Relaxed structures from a DFT study of the Al vacancy on Al/Ni-terminated CsCl-type NiAl(110)

They can include metastable forms and reference structures, such as a clean host or a free molecule. Learned potentials proposed many of the starting structures, and made any amorphous part.

A slab (Al39Ni40), relaxed in r2SCAN with the first 32 atoms held:
79
Lattice="5.7275 -8.0999 0 5.7275 8.0999 0 0 0 23" pbc="T T F"
Al 4.296 -6.075 6.5
Ni 2.864 -4.05 6.5
Ni 5.728 -4.05 6.5
Al 1.432 -2.025 6.5
Al 4.296 -2.025 6.5
Al 7.159 -2.025 6.5
Ni 0 0 6.5
Ni 2.864 0 6.5
Ni 5.728 0 6.5
Ni 8.591 0 6.5
Al 1.432 2.025 6.5
Al 4.296 2.025 6.5
Al 7.159 2.025 6.5
Ni 2.864 4.05 6.5
Ni 5.728 4.05 6.5
Al 4.296 6.075 6.5
Ni 5.727 -6.075 8.525
Al 4.296 -4.05 8.525
Al 7.159 -4.05 8.525
Ni 2.864 -2.025 8.525
Ni 5.728 -2.025 8.525
Ni 8.591 -2.025 8.525
Al 1.432 0 8.525
Al 4.296 0 8.525
Al 7.159 0 8.525
Al 10.023 0 8.525
Ni 2.864 2.025 8.525
Ni 5.728 2.025 8.525
Ni 8.591 2.025 8.525
Al 4.296 4.05 8.525
Al 7.159 4.05 8.525
Ni 5.727 6.075 8.525
Al 4.296 -2.025 10.535
Al 7.16 -2.02 10.545
Ni 5.722 0.009 10.54
Ni 8.597 0.01 10.54
Al 7.159 2.025 10.531
Ni 5.722 4.04 10.54
Ni 8.597 4.04 10.54
Al 4.295 6.074 10.535
Al 7.159 6.069 10.545
Al 4.318 -6.075 10.557
Ni 5.741 -4.047 10.569
Ni 8.577 -4.047 10.569
Ni 0.014 -0.004 10.569
Ni 2.849 -0.004 10.569
Al 1.432 2.025 10.567
Al 4.273 2.025 10.557
Ni 2.87 -2.024 12.537
Ni 5.722 -2.027 12.536
Ni 8.598 -2.027 12.537
Ni 5.737 2.024 12.527
Ni 8.581 2.025 12.527
Ni 5.721 6.076 12.537
Ni 5.744 -6.075 12.608
Al 4.284 -4.053 12.565
Al 7.16 -4.066 12.635
Al 1.432 0.016 12.635
Al 4.308 0.002 12.564
Al 7.159 -0.008 12.565
Al 10.011 0.002 12.564
Ni 2.846 2.024 12.608
Al 4.307 4.047 12.564
Al 7.159 4.057 12.565
Ni 5.628 -4.028 14.48
Ni 2.965 -0.025 14.479
Ni 5.744 -0.008 14.484
Ni 8.573 -0.008 14.484
Ni 11.354 -0.024 14.48
Ni 2.964 4.072 14.48
Ni 5.745 4.057 14.484
Ni 8.572 4.057 14.484
Al 1.432 -2.006 14.652
Al 4.296 -2.027 14.679
Al 7.16 -2.045 14.653
Al 4.329 2.024 14.653
Al 7.159 2.024 14.659
Al 9.99 2.025 14.653
Al 4.295 6.074 14.68

A slab (Al39Ni40), relaxed in r2SCAN with the first 32 atoms held:
79
Lattice="5.7275 -8.0999 0 5.7275 8.0999 0 0 0 23" pbc="T T F"
Al 4.296 -6.075 6.5
Ni 2.864 -4.05 6.5
Ni 5.728 -4.05 6.5
Al 1.432 -2.025 6.5
Al 4.296 -2.025 6.5
Al 7.159 -2.025 6.5
Ni 0 0 6.5
Ni 2.864 0 6.5
Ni 5.728 0 6.5
Ni 8.591 0 6.5
Al 1.432 2.025 6.5
Al 4.296 2.025 6.5
Al 7.159 2.025 6.5
Ni 2.864 4.05 6.5
Ni 5.728 4.05 6.5
Al 4.296 6.075 6.5
Ni 5.727 -6.075 8.525
Al 4.296 -4.05 8.525
Al 7.159 -4.05 8.525
Ni 2.864 -2.025 8.525
Ni 5.728 -2.025 8.525
Ni 8.591 -2.025 8.525
Al 1.432 0 8.525
Al 4.296 0 8.525
Al 7.159 0 8.525
Al 10.023 0 8.525
Ni 2.864 2.025 8.525
Ni 5.728 2.025 8.525
Ni 8.591 2.025 8.525
Al 4.296 4.05 8.525
Al 7.159 4.05 8.525
Ni 5.727 6.075 8.525
Al 1.43 -2.023 10.548
Al 4.293 -2.024 10.535
Al 7.16 -2.025 10.534
Ni 5.731 -0.005 10.529
Al 1.434 2.02 10.529
Al 4.298 2.022 10.537
Al 7.161 2.024 10.55
Al 10.02 2.021 10.541
Ni 8.589 4.049 10.546
Al 4.299 6.078 10.544
Ni 5.733 -4.05 10.554
Ni 8.589 -4.049 10.554
Ni 0.011 -0.004 10.62
Ni 2.838 -0.003 10.576
Ni 8.605 0.001 10.56
Ni 5.729 4.047 10.552
Ni 5.71 -6.058 12.502
Ni 2.863 -2.002 12.534
Ni 5.734 -2.028 12.535
Ni 8.575 -2.014 12.529
Al 4.319 -0.001 12.545
Ni 2.887 2.009 12.507
Ni 5.733 6.066 12.546
Al 7.162 -4.079 12.59
Al 4.288 -4.037 12.567
Al 7.143 0.01 12.553
Ni 5.718 2.047 12.566
Ni 8.601 2.013 12.563
Al 7.171 4.046 12.584
Al 4.285 4.056 12.579
Al 1.385 0.043 12.737
Al 10.046 -0.009 12.658
Ni 2.897 -4.086 14.494
Ni 5.726 -4.059 14.479
Ni 8.557 -4.046 14.489
Ni 2.998 -0.039 14.466
Ni 5.726 0.021 14.483
Ni 8.499 0.02 14.472
Ni 1.443 1.991 14.457
Ni 5.714 4.11 14.499
Al 4.392 -6.119 14.612
Al 1.487 -2.051 14.614
Al 9.965 -2.019 14.617
Al 4.323 -2.047 14.676
Al 7.144 -2.014 14.675
Al 4.226 2.046 14.671
Al 7.136 2.051 14.677

A slab (Al39Ni40), relaxed in r2SCAN with the first 32 atoms held:
79
Lattice="5.7275 -8.0999 0 5.7275 8.0999 0 0 0 23" pbc="T T F"
Al 4.296 -6.075 6.5
Ni 2.864 -4.05 6.5
Ni 5.728 -4.05 6.5
Al 1.432 -2.025 6.5
Al 4.296 -2.025 6.5
Al 7.159 -2.025 6.5
Ni 0 0 6.5
Ni 2.864 0 6.5
Ni 5.728 0 6.5
Ni 8.591 0 6.5
Al 1.432 2.025 6.5
Al 4.296 2.025 6.5
Al 7.159 2.025 6.5
Ni 2.864 4.05 6.5
Ni 5.728 4.05 6.5
Al 4.296 6.075 6.5
Ni 5.727 -6.075 8.525
Al 4.296 -4.05 8.525
Al 7.159 -4.05 8.525
Ni 2.864 -2.025 8.525
Ni 5.728 -2.025 8.525
Ni 8.591 -2.025 8.525
Al 1.432 0 8.525
Al 4.296 0 8.525
Al 7.159 0 8.525
Al 10.023 0 8.525
Ni 2.864 2.025 8.525
Ni 5.728 2.025 8.525
Ni 8.591 2.025 8.525
Al 4.296 4.05 8.525
Al 7.159 4.05 8.525
Ni 5.727 6.075 8.525
Al 4.296 -6.075 10.535
Al 7.16 -6.072 10.513
Ni 5.731 -4.046 10.523
Al 4.293 -2.024 10.535
Al 7.16 -2.021 10.537
Al 4.295 2.027 10.546
Al 4.299 6.073 10.545
Al 7.157 6.069 10.546
Ni 0.008 -0.001 10.558
Ni 2.853 -0.002 10.553
Ni 5.726 -0.001 10.559
Ni 8.592 0.003 10.552
Al 7.158 2.026 10.564
Ni 5.726 4.045 10.611
Ni 8.576 4.046 10.564
Ni 2.877 4.056 10.564
Ni 5.736 -6.077 12.502
Al 7.139 -4.055 12.549
Al 4.324 -4.038 12.543
Ni 2.863 -2.046 12.531
Ni 5.73 -1.992 12.541
Ni 8.584 -2.028 12.529
Ni 2.848 2.046 12.501
Ni 5.733 6.067 12.545
Al 1.431 0.02 12.602
Al 4.271 -0.005 12.581
Al 7.17 0.015 12.588
Al 10.034 -0.006 12.581
Ni 5.699 2.013 12.571
Ni 8.634 2.037 12.56
Al 7.137 4.032 12.667
Al 4.316 4.051 12.68
Ni 7.127 -6.116 14.497
Ni 2.997 -4.088 14.475
Ni 5.744 -4.008 14.466
Ni 8.444 -4.033 14.47
Ni 2.835 -0.054 14.501
Ni 8.621 0.03 14.494
Ni 5.701 0.11 14.501
Ni 5.745 7.958 14.518
Al 9.961 -2.054 14.62
Al 4.1 2.019 14.632
Al 7.21 2.049 14.619
Al 7.208 5.988 14.628
Al 4.472 -6.107 14.678
Al 4.318 -2.005 14.673
Al 7.137 -1.953 14.671

A slab (Al39Ni40), relaxed in r2SCAN with the first 32 atoms held:
79
Lattice="5.7275 -8.0999 0 5.7275 8.0999 0 0 0 23" pbc="T T F"
Al 4.296 -6.075 6.5
Ni 2.864 -4.05 6.5
Ni 5.728 -4.05 6.5
Al 1.432 -2.025 6.5
Al 4.296 -2.025 6.5
Al 7.159 -2.025 6.5
Ni 0 0 6.5
Ni 2.864 0 6.5
Ni 5.728 0 6.5
Ni 8.591 0 6.5
Al 1.432 2.025 6.5
Al 4.296 2.025 6.5
Al 7.159 2.025 6.5
Ni 2.864 4.05 6.5
Ni 5.728 4.05 6.5
Al 4.296 6.075 6.5
Ni 5.727 -6.075 8.525
Al 4.296 -4.05 8.525
Al 7.159 -4.05 8.525
Ni 2.864 -2.025 8.525
Ni 5.728 -2.025 8.525
Ni 8.591 -2.025 8.525
Al 1.432 0 8.525
Al 4.296 0 8.525
Al 7.159 0 8.525
Al 10.023 0 8.525
Ni 2.864 2.025 8.525
Ni 5.728 2.025 8.525
Ni 8.591 2.025 8.525
Al 4.296 4.05 8.525
Al 7.159 4.05 8.525
Ni 5.727 6.075 8.525
Ni 5.721 -4.046 10.53
Al 7.16 -2.031 10.533
Ni 2.861 0.004 10.533
Ni 5.72 -0.018 10.54
Al 1.438 2.031 10.51
Al 4.303 2.024 10.54
Al 10.007 2.018 10.53
Ni 2.878 4.059 10.548
Al 4.27 -2.037 10.552
Ni 0.004 0 10.564
Ni 8.604 -0.021 10.553
Al 7.161 2.009 10.567
Ni 5.749 4.036 10.576
Ni 8.561 4.042 10.574
Al 4.329 6.067 10.574
Al 7.154 6.068 10.576
Ni 5.709 -6.083 12.454
Al 4.3 -4.064 12.55
Ni 5.73 -2.046 12.519
Ni 8.575 -2.026 12.53
Ni 2.874 2.024 12.507
Al 7.148 -4.089 12.557
Ni 2.843 -2.06 12.595
Al 1.465 0.031 12.558
Al 4.293 -0.029 12.554
Al 7.142 -0.012 12.566
Al 10.052 -0.042 12.617
Ni 5.707 2.006 12.567
Ni 8.621 1.974 12.582
Al 4.281 4.05 12.573
Al 7.161 4.029 12.674
Ni 5.785 6.079 12.674
Ni 3.013 -4.178 14.498
Ni 5.752 -4.078 14.46
Ni 8.499 -4.13 14.472
Ni 2.91 -0.1 14.463
Ni 5.696 -0.01 14.483
Ni 8.536 -0.011 14.47
Ni 1.328 1.844 14.487
Ni 5.582 3.939 14.507
Al 4.451 -6.147 14.63
Al 4.316 -2.076 14.65
Al 9.893 -2.14 14.659
Al 7.131 -2.038 14.656
Al 4.151 1.956 14.674
Al 7.144 1.999 14.668
Al 0.417 -0.367 14.918

A slab (Al39Ni40), relaxed in r2SCAN with the first 32 atoms held:
79
Lattice="5.7275 -8.0999 0 5.7275 8.0999 0 0 0 23" pbc="T T F"
Al 4.296 -6.075 6.5
Ni 2.864 -4.05 6.5
Ni 5.728 -4.05 6.5
Al 1.432 -2.025 6.5
Al 4.296 -2.025 6.5
Al 7.159 -2.025 6.5
Ni 0 0 6.5
Ni 2.864 0 6.5
Ni 5.728 0 6.5
Ni 8.591 0 6.5
Al 1.432 2.025 6.5
Al 4.296 2.025 6.5
Al 7.159 2.025 6.5
Ni 2.864 4.05 6.5
Ni 5.728 4.05 6.5
Al 4.296 6.075 6.5
Ni 5.727 -6.075 8.525
Al 4.296 -4.05 8.525
Al 7.159 -4.05 8.525
Ni 2.864 -2.025 8.525
Ni 5.728 -2.025 8.525
Ni 8.591 -2.025 8.525
Al 1.432 0 8.525
Al 4.296 0 8.525
Al 7.159 0 8.525
Al 10.023 0 8.525
Ni 2.864 2.025 8.525
Ni 5.728 2.025 8.525
Ni 8.591 2.025 8.525
Al 4.296 4.05 8.525
Al 7.159 4.05 8.525
Ni 5.727 6.075 8.525
Ni 5.73 -4.039 10.541
Al 1.431 -2.024 10.524
Al 10.018 -2.027 10.523
Ni 8.594 0 10.534
Al 1.432 2.024 10.524
Al 10.018 2.027 10.522
Ni 5.729 4.039 10.542
Ni 8.586 -4.054 10.554
Al 4.294 -2.014 10.551
Al 7.163 -2.022 10.552
Ni 0.032 0 10.583
Ni 2.837 0 10.625
Ni 5.727 0 10.577
Al 4.294 2.014 10.551
Al 7.163 2.022 10.552
Ni 8.586 4.054 10.553
Ni 5.697 -6.081 12.457
Ni 2.844 -2.027 12.522
Ni 2.844 2.027 12.522
Ni 5.697 6.08 12.457
Al 7.143 -4.068 12.585
Al 4.301 -4.024 12.567
Ni 5.747 -1.997 12.561
Ni 8.625 -2.03 12.557
Al 4.272 0 12.639
Al 7.211 0 12.586
Al 10.041 0 12.557
Ni 5.747 1.996 12.562
Ni 8.625 2.03 12.557
Al 4.3 4.023 12.567
Al 7.143 4.067 12.585
Al 1.468 -0.001 12.807
Ni 7.007 -6.127 14.484
Ni 2.828 -3.982 14.471
Ni 5.738 -3.942 14.486
Ni 5.801 0 14.476
Ni 8.729 0 14.513
Ni 5.738 3.941 14.486
Ni 2.827 3.981 14.472
Ni 7.008 6.126 14.484
Al 4.339 -5.922 14.635
Al 4.217 -1.965 14.602
Al 4.216 1.965 14.603
Al 4.338 5.921 14.636
Al 7.215 -1.998 14.676
Al 7.215 1.998 14.676
Al 11.452 -0.001 15.061
